Relaxed structures from a DFT study of CH3NC(CH3)NC adsorbed on Ir(111)

They can include metastable forms and reference structures, such as a clean host or a free molecule. Learned potentials proposed many of the starting structures, and made any amorphous part.

A slab (C4H6Ir96N2), relaxed in rev-vdW-DF2 with the first 64 atoms held:
108
Lattice="10.9144 0 0 -5.4572 9.4522 0 0 0 30" pbc="T T F"
Ir 1.364 0.788 6
Ir 4.093 0.788 6
Ir 6.822 0.788 6
Ir 9.55 0.788 6
Ir 0 3.151 6
Ir 2.729 3.151 6
Ir 5.457 3.151 6
Ir 8.186 3.151 6
Ir -1.364 5.514 6
Ir 1.364 5.514 6
Ir 4.093 5.514 6
Ir 6.822 5.514 6
Ir -2.729 7.877 6
Ir 0 7.877 6
Ir 2.729 7.877 6
Ir 5.457 7.877 6
Ir 0 0 8.228
Ir 2.729 0 8.228
Ir 5.457 0 8.228
Ir 8.186 0 8.228
Ir -1.364 2.363 8.228
Ir 1.364 2.363 8.228
Ir 4.093 2.363 8.228
Ir 6.822 2.363 8.228
Ir -2.729 4.726 8.228
Ir 0 4.726 8.228
Ir 2.729 4.726 8.228
Ir 5.457 4.726 8.228
Ir -4.093 7.089 8.228
Ir -1.364 7.089 8.228
Ir 1.364 7.089 8.228
Ir 4.093 7.089 8.228
Ir 0 1.575 10.456
Ir 2.729 1.575 10.456
Ir 5.457 1.575 10.456
Ir 8.186 1.575 10.456
Ir -1.364 3.938 10.456
Ir 1.364 3.938 10.456
Ir 4.093 3.938 10.456
Ir 6.822 3.938 10.456
Ir -2.729 6.301 10.456
Ir 0 6.301 10.456
Ir 2.729 6.301 10.456
Ir 5.457 6.301 10.456
Ir -4.093 8.665 10.456
Ir -1.364 8.665 10.456
Ir 1.364 8.665 10.456
Ir 4.093 8.665 10.456
Ir 1.364 0.788 12.684
Ir 4.093 0.788 12.684
Ir 6.822 0.788 12.684
Ir 9.55 0.788 12.684
Ir 0 3.151 12.684
Ir 2.729 3.151 12.684
Ir 5.457 3.151 12.684
Ir 8.186 3.151 12.684
Ir -1.364 5.514 12.684
Ir 1.364 5.514 12.684
Ir 4.093 5.514 12.684
Ir 6.822 5.514 12.684
Ir -2.729 7.877 12.684
Ir 0 7.877 12.684
Ir 2.729 7.877 12.684
Ir 5.457 7.877 12.684
Ir 5.462 0.021 14.936
Ir -1.361 2.358 14.892
Ir 1.372 2.359 14.894
Ir 4.118 2.355 14.925
Ir 6.81 2.352 14.918
Ir -2.726 4.729 14.883
Ir 0.002 4.726 14.895
Ir 2.731 4.732 14.884
Ir 5.46 4.722 14.884
Ir -1.36 7.096 14.896
Ir 1.366 7.097 14.899
Ir 4.103 7.073 14.907
Ir 6.819 7.067 14.914
Ir -2.727 9.45 14.897
Ir 2.732 9.45 14.9
Ir 5.461 9.439 14.898
Ir 0.014 1.558 17.077
Ir 2.715 1.556 17.078
Ir 8.228 1.554 17.076
Ir -1.338 3.931 17.08
Ir 1.365 3.928 17.077
Ir 4.014 3.91 17.093
Ir 6.93 3.897 17.092
Ir -2.678 6.31 17.081
Ir 0.01 6.298 17.08
Ir 2.698 6.316 17.074
Ir -4.094 8.639 17.085
Ir 4.12 8.638 17.089
Ir -1.371 8.655 17.077
Ir 1.389 8.651 17.081
Ir 5.469 6.282 17.215
Ir 5.47 1.592 17.277
C 5.478 4.539 18.369
N 5.478 1.78 19.336
N 5.474 4.155 19.616
H -0.867 9.357 19.701
H 0.909 9.359 19.708
C 5.477 0.483 20.017
C 5.476 2.896 20.086
H 5.472 0.573 21.108
C 5.47 2.825 21.596
H 4.578 2.305 21.973
H 6.358 2.304 21.982
H 5.468 3.849 21.98

A slab (C4H6Ir96N2), relaxed in rev-vdW-DF2 with the first 64 atoms held:
108
Lattice="10.9144 0 0 -5.4572 9.4522 0 0 0 30" pbc="T T F"
Ir 1.364 0.788 6
Ir 4.093 0.788 6
Ir 6.822 0.788 6
Ir 9.55 0.788 6
Ir 0 3.151 6
Ir 2.729 3.151 6
Ir 5.457 3.151 6
Ir 8.186 3.151 6
Ir -1.364 5.514 6
Ir 1.364 5.514 6
Ir 4.093 5.514 6
Ir 6.822 5.514 6
Ir -2.729 7.877 6
Ir 0 7.877 6
Ir 2.729 7.877 6
Ir 5.457 7.877 6
Ir 0 0 8.228
Ir 2.729 0 8.228
Ir 5.457 0 8.228
Ir 8.186 0 8.228
Ir -1.364 2.363 8.228
Ir 1.364 2.363 8.228
Ir 4.093 2.363 8.228
Ir 6.822 2.363 8.228
Ir -2.729 4.726 8.228
Ir 0 4.726 8.228
Ir 2.729 4.726 8.228
Ir 5.457 4.726 8.228
Ir -4.093 7.089 8.228
Ir -1.364 7.089 8.228
Ir 1.364 7.089 8.228
Ir 4.093 7.089 8.228
Ir 0 1.575 10.456
Ir 2.729 1.575 10.456
Ir 5.457 1.575 10.456
Ir 8.186 1.575 10.456
Ir -1.364 3.938 10.456
Ir 1.364 3.938 10.456
Ir 4.093 3.938 10.456
Ir 6.822 3.938 10.456
Ir -2.729 6.301 10.456
Ir 0 6.301 10.456
Ir 2.729 6.301 10.456
Ir 5.457 6.301 10.456
Ir -4.093 8.665 10.456
Ir -1.364 8.665 10.456
Ir 1.364 8.665 10.456
Ir 4.093 8.665 10.456
Ir 1.364 0.788 12.684
Ir 4.093 0.788 12.684
Ir 6.822 0.788 12.684
Ir 9.55 0.788 12.684
Ir 0 3.151 12.684
Ir 2.729 3.151 12.684
Ir 5.457 3.151 12.684
Ir 8.186 3.151 12.684
Ir -1.364 5.514 12.684
Ir 1.364 5.514 12.684
Ir 4.093 5.514 12.684
Ir 6.822 5.514 12.684
Ir -2.729 7.877 12.684
Ir 0 7.877 12.684
Ir 2.729 7.877 12.684
Ir 5.457 7.877 12.684
Ir -1.362 2.363 14.901
Ir 1.366 2.357 14.892
Ir 4.095 2.362 14.893
Ir 6.83 2.357 14.898
Ir -2.73 4.74 14.905
Ir -0.001 4.727 14.897
Ir 2.734 4.727 14.892
Ir 5.473 4.722 14.889
Ir -4.093 7.089 14.884
Ir -1.377 7.083 14.905
Ir 1.366 7.087 14.901
Ir 4.097 7.108 14.919
Ir -2.718 9.44 14.889
Ir 0.009 9.448 14.898
Ir 2.75 9.44 14.935
Ir 5.443 9.439 14.919
Ir 0.013 1.599 17.072
Ir 2.743 1.576 17.076
Ir 5.466 1.57 17.083
Ir 8.195 1.587 17.082
Ir 1.372 3.934 17.082
Ir 4.099 3.925 17.076
Ir 6.834 3.891 17.075
Ir -1.363 3.954 17.09
Ir 5.399 6.238 17.091
Ir -0.012 6.292 17.09
Ir 2.715 6.278 17.073
Ir -4.067 8.747 17.092
Ir -1.317 8.678 17.075
Ir 1.359 8.65 17.082
Ir -2.723 6.298 17.221
Ir 4.122 8.647 17.272
C 6.694 7.163 18.377
N 4.292 8.547 19.335
N 6.349 7.358 19.62
H 8.565 0.798 19.702
H 2.225 8.709 19.708
C 3.167 9.194 20.017
C 5.257 7.988 20.085
H 3.248 9.152 21.108
C 5.192 8.02 21.595
H 4.294 7.511 21.975
H 6.077 7.505 21.98
H 5.189 9.05 21.98

A slab (C4H6Ir96N2), relaxed in rev-vdW-DF2 with the first 64 atoms held:
108
Lattice="10.9144 0 0 -5.4572 9.4522 0 0 0 30" pbc="T T F"
Ir 1.364 0.788 6
Ir 4.093 0.788 6
Ir 6.822 0.788 6
Ir 9.55 0.788 6
Ir 0 3.151 6
Ir 2.729 3.151 6
Ir 5.457 3.151 6
Ir 8.186 3.151 6
Ir -1.364 5.514 6
Ir 1.364 5.514 6
Ir 4.093 5.514 6
Ir 6.822 5.514 6
Ir -2.729 7.877 6
Ir 0 7.877 6
Ir 2.729 7.877 6
Ir 5.457 7.877 6
Ir 0 0 8.228
Ir 2.729 0 8.228
Ir 5.457 0 8.228
Ir 8.186 0 8.228
Ir -1.364 2.363 8.228
Ir 1.364 2.363 8.228
Ir 4.093 2.363 8.228
Ir 6.822 2.363 8.228
Ir -2.729 4.726 8.228
Ir 0 4.726 8.228
Ir 2.729 4.726 8.228
Ir 5.457 4.726 8.228
Ir -4.093 7.089 8.228
Ir -1.364 7.089 8.228
Ir 1.364 7.089 8.228
Ir 4.093 7.089 8.228
Ir 0 1.575 10.456
Ir 2.729 1.575 10.456
Ir 5.457 1.575 10.456
Ir 8.186 1.575 10.456
Ir -1.364 3.938 10.456
Ir 1.364 3.938 10.456
Ir 4.093 3.938 10.456
Ir 6.822 3.938 10.456
Ir -2.729 6.301 10.456
Ir 0 6.301 10.456
Ir 2.729 6.301 10.456
Ir 5.457 6.301 10.456
Ir -4.093 8.665 10.456
Ir -1.364 8.665 10.456
Ir 1.364 8.665 10.456
Ir 4.093 8.665 10.456
Ir 1.364 0.788 12.684
Ir 4.093 0.788 12.684
Ir 6.822 0.788 12.684
Ir 9.55 0.788 12.684
Ir 0 3.151 12.684
Ir 2.729 3.151 12.684
Ir 5.457 3.151 12.684
Ir 8.186 3.151 12.684
Ir -1.364 5.514 12.684
Ir 1.364 5.514 12.684
Ir 4.093 5.514 12.684
Ir 6.822 5.514 12.684
Ir -2.729 7.877 12.684
Ir 0 7.877 12.684
Ir 2.729 7.877 12.684
Ir 5.457 7.877 12.684
Ir -1.359 2.368 14.894
Ir 1.367 2.365 14.897
Ir 4.1 2.356 14.89
Ir 6.824 2.361 14.898
Ir -2.705 4.727 14.899
Ir 2.73 4.726 14.89
Ir 5.467 4.723 14.89
Ir 0.003 4.75 14.937
Ir -4.078 7.09 14.897
Ir -1.351 7.081 14.913
Ir 1.344 7.074 14.938
Ir 4.092 7.086 14.897
Ir -5.454 9.45 14.891
Ir -2.722 9.439 14.897
Ir 0.01 9.431 14.899
Ir 2.727 9.445 14.894
Ir 0.005 1.569 17.078
Ir 2.747 1.571 17.076
Ir 5.47 1.569 17.08
Ir 8.196 1.569 17.084
Ir -1.361 3.886 17.081
Ir 1.396 3.899 17.067
Ir 4.119 3.923 17.073
Ir 6.833 3.93 17.08
Ir -2.786 6.27 17.137
Ir 2.778 6.293 17.067
Ir 5.47 6.287 17.076
Ir -4.131 8.686 17.069
Ir -1.366 8.73 17.138
Ir 1.411 8.687 17.081
Ir 4.101 8.663 17.079
Ir 0.098 6.244 17.404
C -1.534 7.187 18.411
N 0.425 6.047 19.429
H 1.625 4.324 19.573
H 2.517 5.863 19.602
N -1.54 7.188 19.731
C 1.591 5.365 19.953
C -0.486 6.573 20.264
H 1.593 5.341 21.051
C -0.379 6.506 21.758
H -0.365 5.466 22.115
H 0.534 7.001 22.12
H -1.25 7.014 22.184

A slab (C4H6Ir96N2), relaxed in rev-vdW-DF2 with the first 64 atoms held:
108
Lattice="10.9144 0 0 -5.4572 9.4522 0 0 0 30" pbc="T T F"
Ir 1.364 0.788 6
Ir 4.093 0.788 6
Ir 6.822 0.788 6
Ir 9.55 0.788 6
Ir 0 3.151 6
Ir 2.729 3.151 6
Ir 5.457 3.151 6
Ir 8.186 3.151 6
Ir -1.364 5.514 6
Ir 1.364 5.514 6
Ir 4.093 5.514 6
Ir 6.822 5.514 6
Ir -2.729 7.877 6
Ir 0 7.877 6
Ir 2.729 7.877 6
Ir 5.457 7.877 6
Ir 0 0 8.228
Ir 2.729 0 8.228
Ir 5.457 0 8.228
Ir 8.186 0 8.228
Ir -1.364 2.363 8.228
Ir 1.364 2.363 8.228
Ir 4.093 2.363 8.228
Ir 6.822 2.363 8.228
Ir -2.729 4.726 8.228
Ir 0 4.726 8.228
Ir 2.729 4.726 8.228
Ir 5.457 4.726 8.228
Ir -4.093 7.089 8.228
Ir -1.364 7.089 8.228
Ir 1.364 7.089 8.228
Ir 4.093 7.089 8.228
Ir 0 1.575 10.456
Ir 2.729 1.575 10.456
Ir 5.457 1.575 10.456
Ir 8.186 1.575 10.456
Ir -1.364 3.938 10.456
Ir 1.364 3.938 10.456
Ir 4.093 3.938 10.456
Ir 6.822 3.938 10.456
Ir -2.729 6.301 10.456
Ir 0 6.301 10.456
Ir 2.729 6.301 10.456
Ir 5.457 6.301 10.456
Ir -4.093 8.665 10.456
Ir -1.364 8.665 10.456
Ir 1.364 8.665 10.456
Ir 4.093 8.665 10.456
Ir 1.364 0.788 12.684
Ir 4.093 0.788 12.684
Ir 6.822 0.788 12.684
Ir 9.55 0.788 12.684
Ir 0 3.151 12.684
Ir 2.729 3.151 12.684
Ir 5.457 3.151 12.684
Ir 8.186 3.151 12.684
Ir -1.364 5.514 12.684
Ir 1.364 5.514 12.684
Ir 4.093 5.514 12.684
Ir 6.822 5.514 12.684
Ir -2.729 7.877 12.684
Ir 0 7.877 12.684
Ir 2.729 7.877 12.684
Ir 5.457 7.877 12.684
Ir 0.009 0.002 14.892
Ir 2.738 0.024 14.937
Ir -1.361 2.366 14.901
Ir 1.387 2.356 14.918
Ir 4.11 2.356 14.919
Ir 6.824 2.362 14.901
Ir 0.001 4.723 14.899
Ir 2.746 4.714 14.923
Ir 5.467 4.713 14.905
Ir 8.181 4.719 14.892
Ir -4.089 7.085 14.898
Ir -1.369 7.094 14.897
Ir 1.361 7.087 14.895
Ir 4.097 7.081 14.897
Ir -0.002 9.449 14.883
Ir 2.73 9.449 14.897
Ir 5.541 1.5 17.149
Ir 8.251 1.539 17.082
Ir 0.001 1.572 17.076
Ir -1.383 3.942 17.082
Ir 1.329 3.96 17.072
Ir 3.993 4.001 17.149
Ir -2.733 6.288 17.077
Ir -0.009 6.301 17.077
Ir 2.718 6.324 17.078
Ir 5.462 6.338 17.084
Ir -4.088 8.649 17.071
Ir -1.343 8.653 17.075
Ir 1.369 8.651 17.08
Ir 4.108 8.654 17.078
Ir 2.723 1.579 17.214
Ir 6.857 3.943 17.204
C 5.494 3.067 18.382
N 4.536 3.461 19.228
N 2.877 1.773 19.293
H 0.937 1.115 19.72
C 3.739 2.534 19.905
H -3.258 9.333 19.913
C 1.961 0.942 20.082
H 2.008 1.172 21.153
C 3.962 2.54 21.391
H 4.894 3.077 21.601
H 4.027 1.522 21.796
H 3.146 3.069 21.909

A slab (C4H6Ir96N2), relaxed in rev-vdW-DF2 with the first 64 atoms held:
108
Lattice="10.9144 0 0 -5.4572 9.4522 0 0 0 30" pbc="T T F"
Ir 1.364 0.788 6
Ir 4.093 0.788 6
Ir 6.822 0.788 6
Ir 9.55 0.788 6
Ir 0 3.151 6
Ir 2.729 3.151 6
Ir 5.457 3.151 6
Ir 8.186 3.151 6
Ir -1.364 5.514 6
Ir 1.364 5.514 6
Ir 4.093 5.514 6
Ir 6.822 5.514 6
Ir -2.729 7.877 6
Ir 0 7.877 6
Ir 2.729 7.877 6
Ir 5.457 7.877 6
Ir 0 0 8.228
Ir 2.729 0 8.228
Ir 5.457 0 8.228
Ir 8.186 0 8.228
Ir -1.364 2.363 8.228
Ir 1.364 2.363 8.228
Ir 4.093 2.363 8.228
Ir 6.822 2.363 8.228
Ir -2.729 4.726 8.228
Ir 0 4.726 8.228
Ir 2.729 4.726 8.228
Ir 5.457 4.726 8.228
Ir -4.093 7.089 8.228
Ir -1.364 7.089 8.228
Ir 1.364 7.089 8.228
Ir 4.093 7.089 8.228
Ir 0 1.575 10.456
Ir 2.729 1.575 10.456
Ir 5.457 1.575 10.456
Ir 8.186 1.575 10.456
Ir -1.364 3.938 10.456
Ir 1.364 3.938 10.456
Ir 4.093 3.938 10.456
Ir 6.822 3.938 10.456
Ir -2.729 6.301 10.456
Ir 0 6.301 10.456
Ir 2.729 6.301 10.456
Ir 5.457 6.301 10.456
Ir -4.093 8.665 10.456
Ir -1.364 8.665 10.456
Ir 1.364 8.665 10.456
Ir 4.093 8.665 10.456
Ir 1.364 0.788 12.684
Ir 4.093 0.788 12.684
Ir 6.822 0.788 12.684
Ir 9.55 0.788 12.684
Ir 0 3.151 12.684
Ir 2.729 3.151 12.684
Ir 5.457 3.151 12.684
Ir 8.186 3.151 12.684
Ir -1.364 5.514 12.684
Ir 1.364 5.514 12.684
Ir 4.093 5.514 12.684
Ir 6.822 5.514 12.684
Ir -2.729 7.877 12.684
Ir 0 7.877 12.684
Ir 2.729 7.877 12.684
Ir 5.457 7.877 12.684
Ir 2.726 0 14.879
Ir -1.358 2.36 14.897
Ir 1.364 2.36 14.897
Ir 4.097 2.355 14.897
Ir 6.825 2.352 14.898
Ir -2.716 4.729 14.894
Ir 0.005 4.739 14.92
Ir 2.723 4.729 14.894
Ir 5.46 4.723 14.889
Ir -4.082 7.088 14.898
Ir -1.339 7.086 14.937
Ir 1.348 7.08 14.944
Ir 4.089 7.088 14.896
Ir 0.003 9.436 14.901
Ir 2.731 9.447 14.881
Ir 5.46 9.444 14.895
Ir 0.007 1.556 17.074
Ir 2.74 1.554 17.071
Ir 5.465 1.613 17.079
Ir 8.196 1.551 17.076
Ir -1.369 3.917 17.062
Ir 1.397 3.908 17.066
Ir 4.109 3.929 17.079
Ir 6.836 3.926 17.077
Ir -2.759 6.268 17.083
Ir 2.79 6.264 17.087
Ir 5.472 6.288 17.076
Ir -4.076 8.655 17.076
Ir 4.096 8.655 17.075
Ir -1.397 8.678 17.162
Ir 1.414 8.672 17.156
Ir 0.024 6.223 17.465
C 0 8.127 18.479
N 0.04 5.836 19.468
H -0.836 3.928 19.618
H 0.94 3.936 19.596
N 0.008 8.106 19.796
C 0.054 4.48 19.981
C 0.03 6.883 20.316
H 0.069 4.457 21.078
C 0.042 6.737 21.808
H -0.838 6.184 22.168
H 0.941 6.206 22.155
H 0.033 7.739 22.247
